Relaxed point defects in RuMo2Te4 (P-1)

Each is one defect in a periodic cell, named by the atoms that it adds and removes. Nearby atoms may have rearranged, and its site needn't be the most stable one. Unless it was free, the lattice is the bulk crystal's, which may come from another functional.

Te in place of one Ru atom (Mo16Ru7Te33, charge +1, atomic moments summing to 0.8 μB), relaxed in r2SCAN+rVV10:
56
Lattice="6.3131 6.5514 6.8001 -7.0538 7.5224 -6.9906 -8.0236 6.5421 7.019" pbc="T T T"
Te -5.618 10.049 -3.443
Mo -3.938 5.443 -2.892
Te -8.498 9.181 -2.543
Mo -3.453 10.411 -1.808
Mo -2.981 3.303 -1.692
Mo -10.674 10.411 -1.657
Te -4.335 7.81 -1.623
Te -5.858 11.534 -0.773
Te -2.418 9.727 0.785
Te -2.123 2.547 0.917
Te -9.652 9.572 0.88
Te 0.914 8.384 1.326
Te -6.198 8.399 1.416
Te -6.696 15.398 1.359
Mo -4.883 10.799 1.659
Te -3.25 6.04 1.847
Te -10.6 12.982 1.816
Te -3.497 13.136 1.77
Te 0.214 5.156 2.381
Te 0.038 11.956 2.528
Te -7.17 11.895 2.607
Mo -3.855 8.613 2.772
Mo -11.38 15.479 2.757
Mo -4.401 15.613 2.796
Ru -2.521 11.038 3.09
Ru -2.22 3.937 3.16
Ru -9.676 10.904 3.179
Ru 0.964 9.638 3.661
Ru -6.686 16.718 3.684
Ru -6.19 9.643 3.778
Mo 2.595 5.022 3.897
Mo -4.852 12.092 4.008
Mo -4.555 5.032 4.109
Te -1.574 8.75 4.221
Te -8.742 8.625 4.342
Te -9.159 15.801 4.256
Te 1.895 7.523 4.973
Te -5.736 14.607 5.043
Te -5.174 7.578 5.103
Mo -3.846 9.94 5.18
Te 4.902 5.24 5.3
Te -2.52 12.288 5.44
Te -2.177 5.198 5.48
Te -9.58 12.14 5.528
Te 0.886 10.961 5.948
Te -6.324 11.027 6.014
Te -6.772 18.087 5.987
Te -2.951 9.132 7.748
Te -6.444 7.647 7.876
Mo -5.422 10.215 8.502
Mo 1.724 10.213 8.534
Mo -5.738 17.25 8.537
Te -4.066 12.552 8.677
Te -0.551 11.459 9.447
Mo -4.775 15.085 9.743
Ru -3.108 10.463 10.021

Te in place of one Ru atom (Mo16Ru7Te33, charge -1, atomic moments summing to 0.8 μB), relaxed in r2SCAN+rVV10:
56
Lattice="6.3131 6.5514 6.8001 -7.0538 7.5224 -6.9906 -8.0236 6.5421 7.019" pbc="T T T"
Te -5.618 10.089 -3.435
Mo -3.904 5.451 -2.86
Te -8.489 9.177 -2.554
Mo -3.456 10.42 -1.811
Mo -2.961 3.295 -1.697
Mo -10.672 10.402 -1.673
Te -4.472 7.827 -1.625
Te -5.85 11.56 -0.764
Te -2.428 9.709 0.776
Te -2.128 2.528 0.916
Te -9.662 9.568 0.87
Te 0.924 8.418 1.315
Te -6.187 8.393 1.404
Te -6.697 15.401 1.356
Mo -4.878 10.786 1.662
Te -3.207 6.021 1.822
Te -10.593 13.001 1.834
Te -3.493 13.122 1.777
Te 0.211 5.179 2.362
Te 0.051 11.951 2.549
Te -7.167 11.906 2.603
Mo -3.852 8.603 2.785
Mo -11.416 15.497 2.789
Mo -4.4 15.601 2.792
Ru -2.514 11.025 3.087
Ru -2.218 3.927 3.157
Ru -9.664 10.896 3.169
Ru 0.973 9.647 3.668
Ru -6.689 16.716 3.686
Ru -6.19 9.638 3.763
Mo 2.597 5.038 3.892
Mo -4.847 12.076 4.005
Mo -4.547 5.029 4.086
Te -1.567 8.74 4.239
Te -8.733 8.616 4.338
Te -9.179 15.792 4.268
Te 1.892 7.53 4.979
Te -5.745 14.601 5.042
Te -5.17 7.568 5.062
Mo -3.847 9.931 5.182
Te 4.903 5.248 5.298
Te -2.524 12.277 5.443
Te -2.184 5.194 5.473
Te -9.562 12.133 5.515
Te -6.318 11.007 6.01
Te 0.905 10.969 5.958
Te -6.75 18.104 5.987
Te -2.975 9.122 7.761
Te -6.494 7.633 7.926
Mo -5.427 10.23 8.5
Mo 1.73 10.21 8.533
Mo -5.733 17.268 8.55
Te -4.058 12.558 8.678
Te -0.549 11.45 9.435
Mo -4.772 15.089 9.744
Ru -3.095 10.472 10.023

Te in place of one Mo atom (Mo15Ru8Te33, charge +2), relaxed in r2SCAN+rVV10:
56
Lattice="6.3131 6.5514 6.8001 -7.0538 7.5224 -6.9906 -8.0236 6.5421 7.019" pbc="T T T"
Te -5.919 8.289 -5.348
Ru -5.79 10.047 -3.234
Mo -3.95 5.486 -2.921
Te -8.325 9.251 -2.606
Te -4.707 8.019 -1.887
Mo -3.401 10.381 -1.865
Mo -2.939 3.401 -1.672
Mo -10.596 10.436 -1.652
Te -5.793 11.493 -1.003
Te -2.429 9.647 0.702
Te -2.08 2.641 0.917
Te -9.62 9.611 0.89
Te 0.951 8.343 1.387
Te -6.209 8.391 1.353
Te -6.594 15.401 1.358
Mo -4.861 10.75 1.539
Te -3.504 13.135 1.638
Te -10.64 12.983 1.773
Te -3.225 6.063 1.852
Te -7.149 11.941 2.478
Te 0.046 11.941 2.478
Te 0.187 5.001 2.786
Mo -3.888 8.621 2.775
Mo -11.404 15.38 2.811
Mo -4.289 15.642 2.768
Ru -2.5 11.047 2.966
Ru -2.229 3.999 3.217
Ru -9.663 10.97 3.173
Ru 1.006 9.615 3.71
Ru -6.199 9.704 3.666
Ru -6.616 16.696 3.685
Mo 2.657 5.102 3.898
Mo -4.833 12.11 3.889
Mo -4.557 5.043 4.111
Te -1.567 8.806 4.168
Te -9.133 15.714 4.235
Te -8.68 8.748 4.389
Te -5.615 14.603 5.01
Te -5.247 7.626 5.074
Te 2.014 7.567 5.052
Mo -3.847 9.958 5.136
Te -2.495 12.295 5.322
Te -9.636 12.291 5.484
Te -2.227 5.276 5.552
Te -6.27 11.098 5.881
Te 0.925 10.995 5.957
Te -6.736 18.034 5.978
Te -2.733 8.982 7.669
Mo 1.755 10.243 8.54
Mo -5.734 17.231 8.544
Te -5.388 9.941 8.707
Te -3.997 12.708 8.711
Te -0.544 11.426 9.452
Mo -4.696 15.123 9.789
Ru -3.074 10.41 9.994
Te -3.033 11.717 12.325

Te in place of one Mo atom (Mo15Ru8Te33, charge -2), relaxed in r2SCAN+rVV10:
56
Lattice="6.3131 6.5514 6.8001 -7.0538 7.5224 -6.9906 -8.0236 6.5421 7.019" pbc="T T T"
Ru -5.832 10.115 -3.259
Mo -3.976 5.444 -2.904
Te -8.286 9.183 -2.643
Mo -2.987 3.297 -1.691
Te -4.887 7.911 -1.713
Mo -10.507 10.423 -1.666
Mo -3.375 10.356 -1.738
Te -5.799 11.454 -0.981
Te -2.465 9.601 0.765
Te -2.141 2.601 0.882
Te -9.63 9.511 0.882
Te 0.94 1.482 1.187
Te 0.928 8.297 1.341
Te -6.235 8.36 1.439
Te -6.626 15.441 1.395
Mo -4.905 10.714 1.593
Te -3.536 13.098 1.655
Te -3.15 6.051 1.822
Te -10.641 12.899 1.902
Te -7.195 11.896 2.519
Te 0.032 11.865 2.464
Te 0.367 4.884 2.563
Mo -3.904 8.6 2.831
Mo -4.282 15.636 2.761
Te -11.588 15.776 2.868
Ru -2.547 11.023 3.001
Ru -2.162 3.959 3.16
Ru -9.676 10.835 3.167
Ru 0.962 9.585 3.675
Ru -6.215 9.666 3.755
Ru -6.545 16.742 3.75
Mo 2.694 4.971 3.95
Mo -4.873 12.108 3.927
Mo -4.453 5.059 4.117
Te -1.591 8.757 4.223
Te -8.977 15.76 4.326
Te -8.73 8.608 4.406
Te 1.929 7.494 5.022
Te -5.586 14.618 5.022
Te -5.187 7.598 5.102
Mo -3.845 10.006 5.164
Te -2.537 12.365 5.304
Te -10.058 19.225 5.398
Te -2.105 5.245 5.494
Te -9.669 12.199 5.469
Te 0.89 10.952 5.964
Te -6.311 11.093 5.978
Te -6.598 18.091 6.021
Te -2.87 9.243 7.583
Mo -5.468 10.261 8.495
Mo -5.725 17.166 8.55
Mo 1.765 10.258 8.557
Te -4.006 12.537 8.715
Te -0.482 11.442 9.529
Mo -4.754 15.029 9.774
Ru -2.995 10.478 10.031

Te in place of one Mo atom (Mo15Ru8Te33, charge -1, atomic moments summing to 0.9 μB), relaxed in r2SCAN+rVV10:
56
Lattice="6.3131 6.5514 6.8001 -7.0538 7.5224 -6.9906 -8.0236 6.5421 7.019" pbc="T T T"
Ru -5.802 10.122 -3.265
Mo -3.979 5.451 -2.91
Te -8.276 9.187 -2.648
Mo -2.985 3.305 -1.697
Te -4.909 7.904 -1.71
Mo -10.5 10.426 -1.671
Mo -3.38 10.366 -1.725
Te -2.061 12.697 -1.602
Te -5.806 11.458 -0.974
Te -2.462 9.601 0.768
Te -2.142 2.611 0.876
Te -9.629 9.511 0.88
Te 0.939 1.483 1.182
Te 0.925 8.294 1.34
Te -6.234 8.359 1.448
Te -6.62 15.441 1.39
Mo -4.908 10.714 1.595
Te -3.538 13.098 1.652
Te -3.152 6.055 1.821
Te -10.645 12.893 1.865
Te -7.193 11.894 2.531
Te 0.028 11.865 2.463
Te 0.369 4.883 2.561
Mo -3.901 8.599 2.837
Mo -4.273 15.638 2.756
Te -11.568 15.734 2.902
Ru -2.546 11.024 3
Ru -2.16 3.964 3.155
Ru -9.684 10.846 3.163
Ru 0.964 9.589 3.673
Ru -6.538 16.736 3.745
Ru -6.21 9.667 3.76
Mo -4.869 12.111 3.93
Mo 2.684 4.976 3.958
Mo -4.454 5.058 4.116
Te -1.587 8.767 4.222
Te -8.958 15.754 4.324
Te -8.724 8.62 4.398
Te 1.928 7.501 5.024
Te -5.574 14.62 5.021
Te -5.186 7.599 5.107
Mo -3.842 10.007 5.167
Te -2.53 12.366 5.305
Te -2.106 5.252 5.487
Te -9.671 12.208 5.464
Te 0.893 10.956 5.959
Te -6.306 11.092 5.98
Te -6.604 18.082 6.016
Te -2.859 9.225 7.584
Mo -5.458 10.244 8.491
Mo -5.732 17.163 8.544
Mo 1.766 10.26 8.554
Te -4.027 12.538 8.724
Te -0.491 11.426 9.53
Mo -4.753 15.035 9.772
Ru -3.043 10.452 10.045

Ru in place of one Mo atom (Mo31Ru17Te64, charge +2), relaxed in r2SCAN+rVV10:
112
Lattice="-14.3367 -0.0093 0.2188 -6.1986 0.9756 -13.9002 -6.4276 -14.0784 0.2999" pbc="T T T"
Te -7.951 -3.511 -12.936
Te -15.108 -3.484 -12.822
Te -14.762 -10.542 -12.747
Te -21.995 -10.505 -12.613
Te -11.711 -4.762 -12.243
Te -18.861 -4.748 -12.139
Mo -10.379 -2.416 -12.071
Te -18.523 -11.784 -12.043
Mo -17.542 -2.397 -11.963
Te -9.021 -0.046 -11.991
Te -25.62 -11.731 -11.944
Mo -17.181 -9.445 -11.874
Te -16.17 -0.027 -11.87
Ru -24.344 -9.413 -11.761
Te -15.819 -7.073 -11.787
Te -22.987 -7.097 -11.67
Te -12.651 -1.224 -11.111
Te -12.253 -8.252 -11.022
Te -19.827 -1.201 -11.027
Te -19.455 -8.252 -10.906
Mo -9.37 -4.54 -10.858
Mo -16.527 -4.522 -10.752
Mo -16.159 -11.576 -10.66
Ru -8.015 -2.135 -10.665
Mo -23.327 -11.58 -10.518
Ru -14.806 -9.166 -10.478
Ru -15.185 -2.113 -10.544
Ru -22.008 -9.167 -10.34
Ru -11.675 -3.466 -9.916
Ru -11.278 -10.462 -9.838
Ru -18.839 -3.449 -9.816
Ru -18.456 -10.496 -9.709
Mo -10.322 -1.059 -9.719
Mo -9.933 -8.084 -9.604
Mo -17.499 -1.048 -9.607
Mo -17.116 -8.088 -9.519
Te -7.027 -4.368 -9.47
Te -13.82 -11.407 -9.266
Te -14.205 -4.354 -9.348
Te -20.992 -11.39 -9.136
Te -10.668 -5.55 -8.586
Te -10.299 -12.575 -8.499
Te -17.841 -5.538 -8.488
Mo -9.306 -3.182 -8.508
Te -17.45 -12.587 -8.389
Mo -8.934 -10.216 -8.387
Mo -16.482 -3.168 -8.396
Mo -16.088 -10.212 -8.307
Te -7.979 -0.835 -8.341
Te -14.766 -7.855 -8.155
Te -7.612 -7.871 -8.208
Te -15.158 -0.816 -8.219
Te -11.735 -2.092 -7.641
Te -11.36 -9.124 -7.531
Te -18.912 -2.09 -7.532
Te -18.514 -9.128 -7.428
Te -8.423 -3.981 -5.93
Te -8.043 -11.028 -5.824
Te -15.595 -3.987 -5.821
Te -15.227 -11.029 -5.729
Te -5.01 -5.248 -5.343
Te -12.182 -5.25 -5.23
Te -11.811 -12.288 -5.135
Mo -10.859 -2.898 -5.065
Te -18.985 -12.282 -5.004
Mo -10.479 -9.939 -4.967
Mo -18.026 -2.904 -4.954
Te -9.5 -0.527 -4.981
Te -9.117 -7.563 -4.889
Te -16.668 -0.535 -4.87
Mo -17.655 -9.937 -4.846
Te -16.298 -7.568 -4.769
Te -5.966 -1.712 -4.216
Te -13.135 -1.712 -4.112
Te -12.757 -8.749 -4.028
Te -19.923 -8.755 -3.883
Mo -9.839 -5.02 -3.852
Mo -9.467 -12.062 -3.752
Mo -17.005 -5.025 -3.74
Ru -8.496 -2.612 -3.655
Mo -16.631 -12.064 -3.647
Ru -8.12 -9.649 -3.558
Ru -15.28 -9.659 -3.456
Ru -15.664 -2.619 -3.544
Ru -4.978 -3.948 -3.019
Ru -12.148 -3.948 -2.91
Ru -11.777 -10.981 -2.816
Mo -3.637 -1.539 -2.821
Ru -18.935 -10.99 -2.67
Mo -10.805 -1.542 -2.716
Mo -10.435 -8.574 -2.623
Mo -17.584 -8.58 -2.496
Te -7.511 -4.85 -2.455
Te -14.299 -11.909 -2.251
Te -7.138 -11.887 -2.35
Te -14.676 -4.855 -2.343
Te -3.971 -6.032 -1.689
Te -11.142 -6.034 -1.585
Mo -2.617 -3.661 -1.61
Te -10.777 -13.073 -1.491
Mo -9.786 -3.663 -1.502
Te -17.928 -13.081 -1.367
Mo -9.417 -10.7 -1.411
Mo -16.56 -10.703 -1.315
Te -8.463 -1.313 -1.331
Te -8.101 -8.346 -1.236
Te -15.633 -1.32 -1.22
Te -15.231 -8.355 -1.14
Te -5.052 -2.576 -0.746
Te -12.221 -2.575 -0.638
Te -11.851 -9.607 -0.547
Te -19.017 -9.606 -0.402

Mo in place of one Ru atom (Mo33Ru15Te64, charge -2), relaxed in r2SCAN+rVV10:
112
Lattice="-14.3367 -0.0093 0.2188 -6.1986 0.9756 -13.9002 -6.4276 -14.0784 0.2999" pbc="T T T"
Te -7.942 -3.488 -12.939
Te -15.117 -3.515 -12.836
Te -14.748 -10.546 -12.722
Te -21.935 -10.554 -12.64
Te -11.692 -4.731 -12.258
Te -18.874 -4.766 -12.134
Mo -10.373 -2.391 -12.078
Te -25.679 -11.859 -12.015
Te -18.516 -11.802 -12.041
Mo -17.542 -2.419 -11.96
Te -9.012 -0.027 -11.985
Mo -17.185 -9.458 -11.862
Te -16.188 -0.056 -11.88
Mo -24.389 -9.458 -11.763
Te -15.825 -7.093 -11.776
Te -23.008 -7.081 -11.697
Te -12.316 -8.131 -11.107
Te -12.653 -1.2 -11.142
Te -19.807 -1.227 -11.002
Te -19.472 -8.279 -10.913
Mo -9.365 -4.527 -10.864
Mo -16.529 -4.55 -10.754
Ru -8.011 -2.115 -10.666
Mo -23.361 -11.588 -10.552
Mo -16.184 -11.579 -10.649
Ru -15.173 -2.152 -10.562
Ru -14.803 -9.176 -10.458
Ru -22.025 -9.176 -10.356
Ru -11.674 -3.44 -9.928
Mo -11.247 -10.483 -9.85
Ru -18.834 -3.472 -9.807
Ru -18.491 -10.507 -9.714
Mo -10.327 -1.042 -9.73
Mo -9.998 -8.095 -9.638
Mo -17.471 -1.069 -9.603
Mo -17.13 -8.108 -9.52
Te -7.041 -4.363 -9.46
Te -14.194 -4.395 -9.36
Te -13.867 -11.417 -9.263
Te -21.026 -11.417 -9.147
Te -10.68 -5.534 -8.614
Te -10.276 -12.627 -8.455
Te -17.833 -5.562 -8.488
Mo -9.312 -3.171 -8.518
Te -17.495 -12.592 -8.384
Mo -8.957 -10.217 -8.404
Mo -16.463 -3.198 -8.406
Mo -16.127 -10.231 -8.309
Te -7.991 -0.818 -8.341
Te -7.653 -7.839 -8.247
Te -15.127 -0.852 -8.24
Te -14.786 -7.884 -8.139
Te -11.74 -2.081 -7.648
Te -11.385 -9.099 -7.505
Te -18.898 -2.107 -7.533
Te -18.555 -9.129 -7.445
Te -8.44 -3.99 -5.938
Te -8.066 -11.019 -5.825
Te -15.6 -3.996 -5.824
Te -15.221 -11.026 -5.741
Te -5.017 -5.24 -5.349
Te -12.179 -5.248 -5.24
Te -18.979 -12.293 -5.053
Te -11.802 -12.268 -5.148
Mo -10.859 -2.895 -5.07
Mo -10.482 -9.912 -4.957
Mo -18.026 -2.901 -4.96
Te -9.492 -0.529 -4.989
Mo -17.655 -9.94 -4.879
Te -9.112 -7.559 -4.864
Te -16.666 -0.528 -4.875
Te -16.296 -7.569 -4.788
Te -5.967 -1.701 -4.234
Te -13.137 -1.709 -4.121
Te -12.763 -8.736 -4
Te -19.938 -8.752 -3.925
Mo -9.844 -5.021 -3.851
Mo -9.472 -12.049 -3.753
Mo -16.64 -12.061 -3.667
Mo -17.015 -5.028 -3.746
Ru -8.499 -2.618 -3.66
Ru -15.668 -2.622 -3.55
Ru -15.298 -9.654 -3.463
Ru -8.124 -9.651 -3.538
Ru -4.987 -3.939 -3.026
Ru -12.155 -3.944 -2.915
Ru -11.781 -10.98 -2.813
Mo -3.639 -1.534 -2.832
Ru -18.956 -10.989 -2.734
Mo -10.807 -1.538 -2.722
Mo -10.434 -8.576 -2.603
Mo -17.613 -8.585 -2.528
Te -7.147 -11.897 -2.352
Te -7.517 -4.853 -2.45
Te -14.316 -11.892 -2.26
Te -14.686 -4.86 -2.343
Te -3.99 -6.032 -1.706
Te -11.158 -6.031 -1.588
Mo -2.627 -3.662 -1.616
Te -10.787 -13.072 -1.492
Mo -9.795 -3.665 -1.504
Te -17.942 -13.074 -1.419
Mo -9.424 -10.705 -1.394
Mo -16.601 -10.706 -1.31
Te -8.47 -1.315 -1.337
Te -8.098 -8.352 -1.213
Te -15.639 -1.322 -1.225
Te -15.281 -8.358 -1.135
Te -5.05 -2.562 -0.752
Te -12.217 -2.568 -0.636
Te -19.026 -9.626 -0.458
Te -11.857 -9.615 -0.534
